Relaxed structures from a DFT study of one V atom on free-standing monolayer 1T-SnS2 with one S vacancy in the upper face

They can include metastable forms and reference structures, such as a clean host or a free molecule. Learned potentials proposed many of the starting structures, and made any amorphous part.

A slab (S31Sn16V, net moment 3 μB), relaxed in r2SCAN+rVV10:
48
Lattice="14.6204 0 0 -7.3102 12.6617 0 0 0 17" pbc="T T F"
S 5.493 11.614 6.446
S 0.043 2.107 7.049
S 3.843 2.221 6.998
S -5.466 11.649 7.049
S 3.7 8.297 7.127
S -0.046 8.417 7.141
S 1.723 11.721 7.127
S -1.862 5.263 7.176
S 1.822 5.281 7.19
S -3.685 8.421 7.176
S -1.828 11.602 7.19
S 7.388 2.128 7.263
S 10.922 2.069 7.259
S 5.535 5.337 7.263
S 9.151 5.286 7.283
S 7.251 8.428 7.259
Sn 3.736 10.6 7.999
Sn 12.849 0.903 8.339
Sn 2.042 1.181 8.251
Sn 7.204 10.68 8.338
Sn 5.539 1.054 8.632
Sn -0.032 4.229 8.636
Sn 3.681 4.273 8.631
Sn -1.84 7.381 8.636
Sn -3.666 10.522 8.636
Sn 7.335 4.237 8.735
Sn 10.998 4.209 8.739
Sn 1.785 7.418 8.663
Sn 9.142 7.424 8.739
Sn 0.005 10.501 8.663
Sn 9.148 1.049 8.812
Sn 5.481 7.4 8.81
S 3.536 0.064 9.974
S 1.822 3.033 9.974
S 1.83 9.5 9.995
S -1.764 3.115 10.054
S 5.446 3.147 10.113
S -0.014 6.312 10.105
S -1.853 9.497 10.105
S -5.496 9.58 10.053
V 5.159 11.422 10.064
S 9.145 3.185 10.217
S -3.633 6.346 10.157
S 3.6 6.294 10.152
S 7.329 6.331 10.217
S -0.061 12.635 10.153
S 10.732 0.007 10.554
S 5.37 9.294 10.553

A slab (S31Sn16V, net moment 1 μB), relaxed in r2SCAN+rVV10:
48
Lattice="14.6204 0 0 -7.3102 12.6617 0 0 0 17" pbc="T T F"
S -5.48 11.409 6.676
S -0.197 2.353 6.877
S 7.269 8.18 6.911
S 3.74 2.148 7.012
S -3.691 8.429 7.113
S 3.604 8.434 7.15
S -1.819 11.62 7.146
S 5.453 11.623 7.103
S 7.343 2.071 7.232
S 5.432 5.195 7.167
S 9.147 5.161 7.169
S -1.904 5.3 7.203
S 1.795 5.282 7.196
S -0.04 8.466 7.165
S 1.819 11.622 7.217
S 11.112 1.999 7.45
Sn 1.644 1.008 7.733
Sn 7.253 10.323 8.067
Sn 9.113 7.317 8.514
Sn -3.693 10.575 8.508
Sn 5.462 1.044 8.641
Sn -0.066 4.225 8.627
Sn 3.588 4.18 8.641
Sn 7.287 4.179 8.648
Sn 5.399 7.318 8.575
Sn -1.861 7.397 8.636
Sn 1.783 7.39 8.641
Sn 3.651 10.555 8.639
Sn 10.953 4.197 8.733
Sn -0.013 10.542 8.655
Sn 9.176 1.026 8.769
Sn 12.99 1.012 9.047
S 8.916 9.728 9.834
S 5.579 9.494 9.917
S 7.284 6.359 10.027
S 5.416 3.142 10.099
S 3.634 6.31 10.096
S -0.039 6.357 10.096
S 10.855 6.423 10.097
S -1.921 9.507 10.058
S 1.814 9.477 10.105
S -3.644 12.587 10.139
S -0.046 12.639 10.133
S 1.754 3.209 10.187
S 9.084 3.181 10.185
V 1.518 0.876 10.324
S -1.853 3.387 10.262
S 3.592 12.537 10.25

A slab (S31Sn16V, net moment 1 μB), relaxed in r2SCAN+rVV10:
48
Lattice="14.6204 0 0 -7.3102 12.6617 0 0 0 17" pbc="T T F"
V 12.808 0.983 6.696
S 0.12 2.281 6.861
S 3.82 2.199 6.995
S 10.875 2.17 7.107
S 1.819 5.308 7.149
S 5.339 11.432 7.086
S 7.347 2.115 7.186
S -1.848 5.302 7.175
S 5.529 5.344 7.193
S 9.122 5.326 7.228
S -0.029 8.434 7.196
S 3.636 8.419 7.246
S -3.696 8.454 7.222
S -5.499 11.622 7.152
S -1.842 11.603 7.19
S 1.836 11.587 7.249
S 7.291 8.537 7.381
Sn 1.989 1.147 8.238
Sn 5.527 1.057 8.621
Sn -0.022 4.25 8.589
Sn 3.678 4.255 8.572
Sn 9.151 1.04 8.673
Sn 7.322 4.234 8.662
Sn 10.972 4.224 8.665
Sn -1.85 7.412 8.666
Sn 1.806 7.383 8.666
Sn 9.117 7.409 8.743
Sn -0.027 10.545 8.677
Sn -3.689 10.569 8.663
Sn 5.465 7.386 8.751
Sn 3.613 10.499 8.753
Sn 7.258 10.597 8.969
Sn 13.133 0.836 9.423
S 1.778 3.029 9.933
S 3.564 0.089 9.999
S 7.295 0.022 10.135
S 9.145 3.146 10.119
S 5.461 3.159 10.071
S 3.609 6.24 10.133
S -0.005 6.315 10.103
S 10.971 6.315 10.138
S -1.857 9.521 10.133
S -1.774 3.283 10.184
S 7.301 6.295 10.19
S 1.766 9.473 10.165
S 3.595 12.616 10.239
S 5.269 9.359 10.304
S -5.355 9.474 10.255

A slab (S31Sn16V, net moment 3 μB), relaxed in r2SCAN+rVV10:
48
Lattice="14.6204 0 0 -7.3102 12.6617 0 0 0 17" pbc="T T F"
V 14.606 0.019 6.216
S -0.009 2.027 7.046
S -5.58 11.668 7.012
S 5.558 11.666 7.032
S 3.672 2.12 7.738
S 10.948 2.119 7.745
S 7.309 8.418 7.733
S 7.309 2.098 7.758
S -1.769 5.266 7.78
S 1.765 5.266 7.779
S 5.47 5.282 7.756
S 9.147 5.282 7.758
S -0.002 8.442 7.785
S -3.634 8.502 7.783
S 3.631 8.501 7.78
S -1.871 11.557 7.784
S 1.866 11.559 7.782
Sn 1.725 0.995 9.077
Sn 12.891 0.997 9.093
Sn 7.31 10.67 9.065
Sn 5.462 1.059 9.212
Sn 9.154 1.059 9.215
Sn 3.646 4.203 9.21
Sn 7.308 4.222 9.219
Sn 10.97 4.204 9.214
Sn -1.836 7.38 9.231
Sn 1.834 7.381 9.23
Sn 5.493 7.403 9.209
Sn 9.124 7.403 9.21
Sn -0.001 10.56 9.232
Sn -0.002 4.373 9.412
Sn -3.517 10.471 9.427
Sn 3.518 10.474 9.418
S 7.308 0.013 10.665
S -1.8 3.215 10.673
S 1.794 3.209 10.666
S 5.478 3.166 10.684
S 9.136 3.167 10.686
S 3.665 6.325 10.662
S 7.308 6.336 10.682
S 10.952 6.326 10.664
S -5.433 9.503 10.667
S 5.43 9.504 10.663
S -3.632 12.613 10.672
S 3.625 12.612 10.675
S -0.001 6.419 10.777
S -1.746 9.448 10.784
S 1.748 9.45 10.78

A slab (S31Sn16V, net moment 1 μB), relaxed in r2SCAN+rVV10:
48
Lattice="14.6204 0 0 -7.3102 12.6617 0 0 0 17" pbc="T T F"
V 13.425 0.696 6.668
S -6.29 12.078 6.789
S 3.869 2.239 6.866
S -3.609 8.113 6.855
S 7.311 8.2 6.866
S -1.516 11.739 6.855
S 0.199 2.486 6.995
S 5.261 11.255 6.994
S 7.5 2.083 7.094
S 9.261 5.134 7.094
S 5.518 5.261 7.067
S 0.051 8.418 7.112
S -1.75 5.241 7.21
S 1.872 5.326 7.204
S 3.639 8.387 7.204
S 1.901 11.566 7.21
S 11.355 1.891 7.444
Sn -3.669 10.565 8.057
Sn 2.047 1.258 8.173
Sn 7.249 10.269 8.172
Sn 5.57 1.029 8.421
Sn 9.21 7.332 8.422
Sn 7.387 4.182 8.541
Sn -1.838 7.421 8.524
Sn -0.03 10.552 8.524
Sn 3.734 4.256 8.557
Sn 5.497 7.309 8.557
Sn 9.195 0.986 8.677
Sn 11.059 4.214 8.678
Sn 1.84 7.385 8.667
Sn 0.035 4.322 8.764
Sn 3.59 10.479 8.763
Sn 12.965 0.961 9.511
S 3.561 0.107 9.738
S 9.004 9.534 9.738
S -1.976 9.588 9.821
S 1.887 3.066 9.981
S 5.524 3.105 9.954
S 7.389 6.334 9.954
S -3.664 6.392 10.03
S 5.604 9.504 9.981
S -0.052 12.648 10.029
S 9.233 3.117 10.065
S 3.73 6.294 10.104
S -0.011 6.444 10.137
S 1.729 9.459 10.137
S -1.796 3.367 10.332
S 3.5 12.542 10.332

A slab (S31Sn16V, net moment 3 μB), relaxed in r2SCAN+rVV10:
48
Lattice="14.6204 0 0 -7.3102 12.6617 0 0 0 17" pbc="T T F"
S -3.615 8.238 6.861
S -1.632 11.674 6.861
S -0.02 2.277 6.975
S -1.842 5.24 7.032
S 0.037 8.42 6.979
S -5.276 11.487 6.962
S 5.328 11.54 6.975
S 1.852 11.637 7.032
S 3.599 2.115 7.148
S 7.306 2.139 7.104
S 1.837 5.265 7.093
S 5.474 5.281 7.125
S 9.111 5.265 7.104
S 3.669 8.438 7.093
S 7.278 8.487 7.148
S 11.024 2.077 7.216
Sn -3.235 10.309 8.023
Sn -1.762 7.305 8.447
Sn 0.103 10.535 8.447
Sn 5.466 1.074 8.534
Sn 1.619 1.311 8.521
Sn -0.047 4.255 8.544
Sn 1.839 7.379 8.508
Sn 9.113 7.391 8.533
Sn 3.602 10.575 8.544
Sn 6.984 10.604 8.522
Sn 9.132 1.065 8.585
Sn 3.642 4.249 8.595
Sn 7.294 4.23 8.595
Sn 10.954 4.221 8.585
Sn 5.451 7.382 8.595
Sn 12.833 1.032 8.767
V -5.214 11.451 9.187
S -1.766 9.461 9.832
S 5.454 3.158 10.042
S -3.657 6.391 9.958
S 0.001 6.354 9.985
S 7.302 6.36 10.042
S 1.808 9.483 9.985
S -0.052 12.633 9.958
S 9.106 3.184 10.052
S 1.772 3.262 10.086
S -1.854 3.364 10.11
S 3.649 6.334 10.053
S -5.317 9.465 10.139
S 5.372 9.496 10.086
S -3.546 12.534 10.139
S 3.47 12.585 10.11

A slab (S31Sn16V, net moment 5 μB), relaxed in r2SCAN+rVV10:
48
Lattice="14.6204 0 0 -7.3102 12.6617 0 0 0 17" pbc="T T F"
S -0.162 2.531 6.427
S 4.079 2.305 6.832
Sn 1.845 1.567 7.178
S 1.87 5.341 7.16
S -1.96 5.415 7.163
S 5.607 5.395 7.324
S -0.021 8.476 7.33
S 11.072 2.009 7.426
S 7.368 2.074 7.401
S 9.125 5.297 7.39
S 3.677 8.409 7.442
S -3.724 8.531 7.435
S 5.404 11.361 7.449
S -1.883 11.57 7.424
S 1.81 11.588 7.431
S -5.61 11.862 7.466
S 7.335 8.601 7.686
Sn -0.098 4.25 8.392
Sn 3.717 4.273 8.552
Sn 5.492 0.992 8.827
Sn 7.346 4.195 8.828
Sn 10.984 4.194 8.764
Sn -1.835 7.391 8.775
Sn 1.818 7.381 8.782
Sn 12.95 0.904 8.869
Sn 9.202 1.022 8.894
Sn 0.007 10.535 8.867
Sn 3.63 10.522 8.918
Sn 5.478 7.366 8.965
Sn 9.146 7.385 8.979
Sn -3.626 10.502 9.026
Sn 7.142 10.544 9.359
S 1.72 2.723 9.534
V 1.193 0.336 9.616
S -1.704 3.346 10.113
S 0.033 6.2 10.101
S 5.354 3.132 10.152
S 3.584 6.15 10.243
S 9.164 3.151 10.299
S -3.61 6.267 10.269
S -1.751 9.419 10.348
S 1.806 9.452 10.33
S -3.77 12.649 10.277
S -0.018 12.659 10.335
S 7.291 6.23 10.383
S 3.706 12.645 10.372
S -5.294 9.365 10.544
S 5.293 9.319 10.573

A slab (S31Sn16V, net moment 5 μB), relaxed in r2SCAN+rVV10:
48
Lattice="14.6204 0 0 -7.3102 12.6617 0 0 0 17" pbc="T T F"
Sn 1.821 1.053 6.202
S 5.313 11.513 7.625
S 0.072 2.062 7.833
S 3.643 2.106 7.806
S 7.32 2.098 7.839
S 1.797 5.276 7.827
S 5.475 5.295 7.839
S -0.045 8.417 7.84
S 3.609 8.396 7.808
S -1.843 11.583 7.826
S 1.763 11.593 7.809
S -5.485 11.696 7.831
S 11.034 2.047 7.886
S -1.82 5.254 7.874
S 9.145 5.283 7.856
S -3.67 8.46 7.872
S 7.288 8.539 7.885
V 1.935 1.119 9.213
Sn 3.6 10.522 9.224
Sn 12.858 0.839 9.324
Sn 5.515 1.009 9.318
Sn 9.157 1.035 9.292
Sn 7.313 4.225 9.291
Sn 10.978 4.177 9.318
Sn 3.63 4.276 9.318
Sn -1.853 7.374 9.33
Sn 1.797 7.382 9.295
Sn 5.474 7.418 9.291
Sn 9.105 7.423 9.317
Sn -0.021 10.53 9.295
Sn 7.155 10.723 9.321
Sn 0.013 4.234 9.365
Sn -3.64 10.559 9.362
S 3.558 0.063 10.652
S 1.832 3.052 10.652
S 12.832 3.064 10.743
S 5.466 3.159 10.719
S 1.8 9.483 10.742
S 9.069 9.585 10.74
S 9.133 3.147 10.763
S -0.014 6.334 10.798
S 7.29 6.341 10.762
S 10.943 6.32 10.778
S 3.642 6.355 10.77
S -1.834 9.486 10.797
S 5.393 9.509 10.767
S 0.011 12.642 10.77
S 3.616 12.581 10.769

A slab (S31Sn16V, net moment 3 μB), relaxed in r2SCAN+rVV10:
48
Lattice="14.6204 0 0 -7.3102 12.6617 0 0 0 17" pbc="T T F"
Sn 2.033 1.473 6.091
S -5.683 11.76 6.976
S -0.094 2.145 7.4
S 5.289 11.536 7.418
S 4.007 2.308 7.491
S 1.793 5.305 7.744
S -0.019 8.426 7.843
S 3.681 8.41 7.794
S -1.826 11.498 7.816
S 1.803 11.643 7.819
S 7.348 2.09 7.873
S -1.838 5.238 7.925
S 5.513 5.311 7.854
S 9.153 5.267 7.931
V 7.158 12.621 7.904
S 11.023 2.076 8.045
S -3.683 8.496 7.977
S 7.364 8.475 7.967
Sn 5.36 0.985 9.223
Sn 3.581 4.164 9.216
Sn 3.676 10.56 9.191
Sn 0.073 4.247 9.336
Sn 7.262 4.18 9.345
Sn 1.854 7.384 9.259
Sn 5.474 7.356 9.326
Sn 0.045 10.548 9.285
Sn 9.08 1.05 9.375
Sn 10.939 4.207 9.423
Sn 9.127 7.341 9.423
Sn -1.791 7.359 9.361
Sn -3.476 10.489 9.527
Sn 7.364 10.478 9.524
Sn 12.719 1.077 9.68
S -3.901 12.657 10.424
S 1.807 3.093 10.55
S 5.387 3.092 10.704
S 3.641 6.3 10.723
S 1.892 9.501 10.706
S 0.045 6.345 10.779
S 7.275 6.292 10.838
S 5.447 9.513 10.787
S -0.088 12.636 10.753
S 9.086 3.156 10.86
S -1.773 3.254 10.894
S -3.639 6.328 10.856
S -1.699 9.438 10.879
S -5.422 9.476 10.909
S 3.558 12.569 10.866

A slab (S31Sn16V, net moment 3 μB), relaxed in r2SCAN+rVV10:
48
Lattice="14.6204 0 0 -7.3102 12.6617 0 0 0 17" pbc="T T F"
S 0.006 2.152 6.834
S -5.449 11.591 6.831
S 5.447 11.584 6.836
S -1.88 5.266 7.125
S 1.876 5.266 7.125
S -3.692 8.403 7.124
S -0.002 8.442 7.082
S 3.687 8.404 7.125
S -1.813 11.657 7.124
S 1.809 11.656 7.125
S 7.308 2.127 7.188
S 5.494 5.269 7.188
S 9.122 5.268 7.188
S 3.601 2.082 7.288
S 11.015 2.082 7.288
S 7.308 8.501 7.287
V 14.618 0.001 7.463
Sn -0.002 4.203 8.524
Sn -3.674 10.562 8.522
Sn 3.668 10.562 8.525
Sn -1.825 7.39 8.56
Sn 1.819 7.39 8.561
Sn -0.003 10.546 8.561
Sn 5.505 1.061 8.653
Sn 9.111 1.062 8.653
Sn 3.67 4.24 8.654
Sn 7.308 4.222 8.687
Sn 10.946 4.24 8.654
Sn 5.473 7.363 8.653
Sn 9.144 7.363 8.653
Sn 1.921 1.111 8.93
Sn 12.694 1.112 8.931
Sn 7.309 10.442 8.929
S -0.003 6.327 10.005
S -1.835 9.5 10.004
S 1.829 9.5 10.005
S 5.472 3.162 10.139
S 9.144 3.161 10.139
S -3.641 6.341 10.091
S 3.637 6.341 10.092
S 7.308 6.342 10.139
S -0.002 12.644 10.092
S -1.81 3.263 10.169
S 1.805 3.263 10.169
S -5.392 9.466 10.169
S 5.387 9.467 10.168
S -3.584 12.597 10.169
S 3.579 12.597 10.169

A slab (S31Sn16V, net moment 1 μB), relaxed in r2SCAN+rVV10:
48
Lattice="14.6204 0 0 -7.3102 12.6617 0 0 0 17" pbc="T T F"
S 3.789 2.202 6.469
S 5.379 11.583 6.511
S -0.045 2.013 6.565
S 10.946 2.125 6.648
S 7.281 2.168 6.605
S 1.82 5.27 6.601
S 5.504 5.355 6.649
S 3.622 8.378 6.621
S -5.488 11.598 6.592
S 1.782 11.625 6.63
S -1.86 5.252 6.657
S 9.086 5.367 6.678
S -3.683 8.441 6.699
S -0.043 8.419 6.65
S -1.859 11.608 6.654
S 7.296 8.614 6.792
V 12.718 1.009 7.739
Sn 1.975 1.139 7.731
Sn 9.091 1.113 8.03
Sn 0.007 4.154 8.022
Sn 3.655 10.516 7.993
Sn 5.503 1.071 8.069
Sn 10.891 4.229 8.077
Sn 3.671 4.271 8.056
Sn 7.293 4.274 8.122
Sn -1.848 7.372 8.141
Sn 1.795 7.375 8.102
Sn -0.02 10.547 8.105
Sn -3.698 10.554 8.139
Sn 5.48 7.448 8.152
Sn 9.087 7.473 8.199
Sn 7.177 10.827 8.237
S 11.101 0.014 9.417
S 12.868 2.881 9.398
S 1.835 3.042 9.445
S 3.559 0.086 9.473
S 5.452 3.175 9.535
S -0.008 6.261 9.547
S 1.821 9.505 9.53
S 7.312 0.034 9.551
S 9.1 3.17 9.579
S 3.62 6.312 9.571
S 10.959 6.298 9.6
S 7.274 6.352 9.631
S -1.837 9.513 9.589
S 5.363 9.503 9.641
S -5.477 9.567 9.657
Sn 13.391 0.502 10.531

A slab (S31Sn16V, net moment 5 μB), relaxed in r2SCAN+rVV10:
48
Lattice="14.6204 0 0 -7.3102 12.6617 0 0 0 17" pbc="T T F"
S -5.041 11.536 6.428
S 7.262 7.976 6.833
S -3.624 8.371 7.16
Sn 7.741 10.28 7.178
S -1.644 11.651 7.164
S 9.175 5.108 7.324
S 0.036 8.441 7.331
S 3.51 2.068 7.427
S 7.331 2.11 7.39
S -0.177 2.301 7.449
S 5.418 5.244 7.401
S -1.871 5.272 7.442
S 1.816 5.3 7.431
S 3.647 8.507 7.425
S 1.935 11.62 7.436
S 5.762 11.588 7.466
S 11.087 2.008 7.686
Sn -3.585 10.621 8.392
Sn 9.148 7.305 8.552
Sn 5.446 1.052 8.765
Sn 7.266 4.202 8.828
Sn -1.832 7.397 8.782
Sn 5.419 7.409 8.828
Sn 0.003 10.555 8.776
Sn 1.614 0.994 8.869
Sn 3.59 4.181 8.894
Sn -0.017 4.257 8.918
Sn 1.805 7.387 8.868
Sn 9.128 1.048 8.979
Sn 10.946 4.234 8.965
Sn 3.593 10.55 9.028
Sn 12.867 1.204 9.358
S 8.804 9.81 9.534
V 7 11.46 9.616
S -1.962 9.532 10.102
S -3.565 12.463 10.113
S 7.341 6.458 10.153
S 10.84 6.483 10.243
S 5.453 3.15 10.299
S 3.658 6.347 10.335
S -0.032 6.371 10.331
S 1.717 9.468 10.35
S 5.525 9.602 10.277
S -0.082 12.654 10.27
S 1.783 3.13 10.373
S 9.056 3.233 10.383
S 3.443 12.564 10.544
S -1.89 3.418 10.572

A slab (S31Sn16V, net moment 3 μB), relaxed in r2SCAN+rVV10:
48
Lattice="14.6204 0 0 -7.3102 12.6617 0 0 0 17" pbc="T T F"
Sn 7.808 10.201 5.973
S 5.923 11.845 6.464
S 7.366 8.025 7.33
S -0.079 2.104 7.708
S 5.387 5.055 7.672
S -3.589 8.443 7.746
S -5.489 11.573 7.653
S -1.861 5.239 7.834
S 1.809 5.221 7.803
S 9.13 5.223 7.823
S 0.045 8.471 7.828
S 3.659 8.565 7.801
S 7.244 2.054 7.901
S -1.856 11.585 7.911
S 1.913 11.643 7.945
S 10.907 2.087 8.017
S 3.435 1.947 8.07
V 6.997 12.3 8.295
Sn 5.487 7.261 8.817
Sn -0.034 4.127 9.235
Sn 9.123 7.477 9.158
Sn 3.586 4.164 9.318
Sn 7.259 4.221 9.264
Sn 1.828 7.348 9.251
Sn -1.824 7.355 9.271
Sn -0.005 10.536 9.344
Sn 5.396 1.014 9.395
Sn 10.901 4.271 9.351
Sn -3.715 10.467 9.36
Sn 9.04 1.11 9.455
Sn 3.639 10.638 9.461
Sn 12.586 1.145 9.651
S 6.076 10.575 9.681
Sn 1.703 1.011 9.773
S 7.158 6.499 10.532
S 3.749 6.402 10.594
S 9.102 9.435 10.633
S 0.006 6.285 10.7
S 10.905 6.369 10.719
S 5.445 3.203 10.783
S 9.019 3.274 10.842
S -1.788 9.432 10.766
S 1.909 9.447 10.806
S -0.06 12.638 10.843
S -1.867 3.255 10.894
S 1.77 3.287 10.908
S -3.605 12.516 10.919
S 10.755 0.051 11.027

A slab (S31Sn16V, net moment 3 μB), relaxed in r2SCAN+rVV10:
48
Lattice="14.6204 0 0 -7.3102 12.6617 0 0 0 17" pbc="T T F"
Sn 7.567 10.164 6.091
S 5.713 11.703 6.974
S 0.034 2.313 7.417
S -5.408 11.671 7.399
S 7.302 8.038 7.491
S -3.617 8.456 7.745
S -1.872 5.269 7.795
S 1.867 5.278 7.819
S -0.008 8.465 7.843
S 3.556 8.494 7.816
V 0.037 0.152 7.903
S 7.291 2.101 7.931
S 9.149 5.232 7.854
S 5.442 5.253 7.872
S -1.859 11.634 7.925
S 10.964 2.047 7.967
S 3.592 2.077 8.044
S 1.886 11.603 7.976
Sn -0.007 4.198 9.191
Sn 5.479 7.527 9.222
Sn 9.122 7.479 9.216
Sn 10.94 4.243 9.326
Sn 7.295 4.283 9.345
Sn 1.798 7.348 9.285
Sn -1.847 7.364 9.26
Sn -3.673 10.475 9.336
Sn 5.481 1.085 9.423
Sn 9.101 1.088 9.423
Sn 3.676 4.273 9.375
Sn -0.046 10.533 9.361
Sn 12.698 1.045 9.524
Sn 3.507 10.428 9.527
Sn 1.879 1.108 9.679
S 5.598 9.712 10.423
S 9.081 9.55 10.551
S -0.031 6.272 10.706
S 10.941 6.358 10.723
S 7.291 6.45 10.704
S -1.799 3.187 10.787
S 9.117 3.216 10.838
S 3.673 6.42 10.753
S -1.842 9.45 10.779
S 5.496 3.215 10.86
S 1.792 3.295 10.866
S 1.709 9.414 10.879
S -3.61 12.57 10.893
S -0.014 12.649 10.856
S 3.603 12.619 10.909

A slab (S31Sn16V, net moment 3 μB), relaxed in r2SCAN+rVV10:
48
Lattice="14.6204 0 0 -7.3102 12.6617 0 0 0 17" pbc="T T F"
S -5.498 11.615 6.448
S -0.047 2.107 7.049
S 10.774 2.221 6.997
S 5.463 11.649 7.049
S -3.704 8.297 7.127
S 0.042 8.417 7.14
S -1.727 11.72 7.127
S -1.826 5.28 7.189
S 1.857 5.264 7.174
S 3.681 8.421 7.173
S 1.824 11.603 7.188
S 3.694 2.07 7.258
S 7.229 2.128 7.261
S 5.465 5.285 7.28
S 9.082 5.337 7.261
S 7.365 8.427 7.257
Sn -3.74 10.6 8
Sn 1.767 0.903 8.338
Sn 12.575 1.181 8.251
Sn 7.411 10.678 8.341
Sn 9.077 1.054 8.63
Sn 0.028 4.229 8.635
Sn 10.936 4.273 8.631
Sn 1.836 7.381 8.633
Sn 3.661 10.523 8.633
Sn 3.618 4.209 8.737
Sn 7.281 4.237 8.733
Sn -1.789 7.418 8.662
Sn 5.474 7.423 8.735
Sn -0.009 10.502 8.661
Sn 5.469 1.05 8.809
Sn 9.136 7.401 8.809
S 11.079 0.064 9.973
S 12.795 3.034 9.973
S -1.834 9.499 9.995
S 1.76 3.117 10.053
S 9.17 3.146 10.111
S 0.009 6.312 10.103
S 1.848 9.497 10.102
S 5.491 9.579 10.051
V -5.165 11.422 10.063
S 5.471 3.185 10.215
S -3.604 6.294 10.152
S 3.629 6.346 10.154
S 7.287 6.331 10.215
S 0.057 12.636 10.152
S 3.884 0.007 10.551
S 9.245 9.293 10.552

A slab (S31Sn16V, net moment 3 μB), relaxed in r2SCAN+rVV10:
48
Lattice="14.6204 0 0 -7.3102 12.6617 0 0 0 17" pbc="T T F"
S -5.585 11.522 6.511
S 9.168 5.001 6.834
S -0.106 2.153 6.907
S 7.364 8.316 6.863
S 10.974 1.987 7.026
S 3.875 2.126 6.951
S -1.799 5.224 7.047
S 5.508 5.213 7.007
S 3.638 8.375 7.014
S 5.422 11.549 6.974
S 7.293 1.944 7.096
S 1.85 5.227 7.064
S -3.625 8.374 7.053
S 0.001 8.402 7.11
S 1.767 11.5 7.112
S -1.993 11.486 7.347
Sn 1.881 0.91 7.751
Sn 9.186 7.086 8.099
Sn 7.38 10.535 8.213
Sn 7.329 4.113 8.446
Sn 5.515 7.344 8.426
Sn 9.154 0.947 8.543
Sn 12.804 0.972 8.475
Sn 11.014 4.099 8.463
Sn 0.018 4.17 8.513
Sn 3.697 4.18 8.523
Sn -1.816 7.324 8.548
Sn 1.846 7.326 8.537
Sn 3.667 10.463 8.514
Sn 5.508 0.978 8.682
Sn -0.029 10.465 8.662
Sn -3.804 10.41 8.879
S 7.463 6.354 9.8
S 9.168 3.118 9.933
S 10.881 6.266 9.869
S 5.574 9.406 9.87
S 12.812 3.067 9.954
S 5.566 3.189 10.003
S 0.008 6.25 9.996
S 3.735 6.303 9.958
S 1.887 9.411 10.026
S 3.698 12.587 9.975
S 1.85 3.288 10.128
S -1.756 9.306 10.146
S 7.179 12.536 10.09
S 0.08 12.602 10.095
V 1.843 0.999 10.352
S 3.922 0.166 10.489

A slab (S31Sn16V, net moment 3 μB), relaxed in r2SCAN+rVV10:
48
Lattice="14.6204 0 0 -7.3102 12.6617 0 0 0 17" pbc="T T F"
S 5.42 11.514 5.951
S -5.261 11.603 6.956
S 3.868 2.242 7.065
S -3.58 8.361 7.249
S 7.337 8.428 7.173
S 1.771 5.255 7.321
S 5.526 5.341 7.272
S -0.002 8.438 7.339
S 3.664 8.519 7.3
S -1.723 11.612 7.271
S -0.117 1.863 7.421
S 7.479 2.115 7.433
S 9.259 5.202 7.381
S -1.842 5.125 7.478
S 1.741 11.757 7.479
V 12.958 0.031 7.603
S 11.256 1.763 7.942
Sn 2.06 1.083 8.232
Sn 7.276 10.594 8.468
Sn -3.621 10.561 8.581
Sn 5.53 1.08 8.713
Sn 3.679 4.285 8.694
Sn 9.145 7.426 8.704
Sn 5.486 7.453 8.739
Sn 7.323 4.264 8.784
Sn -1.795 7.39 8.822
Sn 1.867 7.439 8.763
Sn 0.023 10.561 8.847
Sn 3.787 10.696 8.783
Sn 0.01 4.174 8.912
Sn 10.982 4.255 9.054
Sn 9.087 1.006 9.165
S 3.507 0.057 10.008
S -5.528 9.665 10.018
S 1.881 2.999 10.073
Sn 12.554 0.975 10.186
S 5.437 3.187 10.183
S 3.671 6.326 10.2
S 7.326 6.392 10.188
S 5.596 9.447 10.226
S -1.869 9.531 10.215
S 1.919 9.549 10.226
S 0.053 6.362 10.27
S -3.688 6.47 10.304
S 7.087 0.008 10.38
S 9.087 3.26 10.397
S -1.819 3.454 10.683
S 10.452 0.063 11.049

A slab (S31Sn16V, net moment 1 μB), relaxed in r2SCAN+rVV10:
48
Lattice="14.6204 0 0 -7.3102 12.6617 0 0 0 17" pbc="T T F"
S -5.315 11.684 6.672
S 3.861 2.257 6.899
S 5.178 11.63 6.863
S 7.32 8.332 7.004
S -0.024 2.116 7.08
S 1.812 5.304 7.135
S -3.662 8.409 7.126
S -0.038 8.445 7.148
S -1.833 11.624 7.098
S 7.411 2.138 7.158
S 9.186 5.245 7.213
S -1.845 5.257 7.195
S 5.527 5.339 7.153
S 3.637 8.447 7.183
S 1.769 11.641 7.189
S 11.13 2.021 7.43
Sn 7.258 10.716 7.734
Sn 1.996 1.203 8.057
Sn 5.526 1.09 8.507
Sn -3.69 10.553 8.491
Sn -0.005 4.204 8.617
Sn 7.334 4.241 8.636
Sn 3.673 4.305 8.562
Sn -1.825 7.382 8.634
Sn 1.804 7.402 8.627
Sn 5.484 7.441 8.629
Sn 9.139 7.388 8.62
Sn -0.024 10.555 8.621
Sn 3.619 10.587 8.613
Sn 9.151 1.058 8.719
Sn 11.01 4.184 8.747
Sn 12.924 0.897 9.028
S 3.353 0.057 9.821
S 1.874 3.062 9.904
S 5.445 3.157 10.017
S -1.881 9.549 10.041
S 7.178 0.028 10.084
S 0.009 6.332 10.086
S 3.662 6.337 10.083
S -3.657 6.362 10.112
S 7.3 6.381 10.084
S -5.4 9.495 10.127
S 1.788 9.497 10.082
S 9.1 3.186 10.169
S -1.753 3.273 10.232
S 5.404 9.51 10.18
S 3.449 12.552 10.247
V 7.317 10.862 10.328
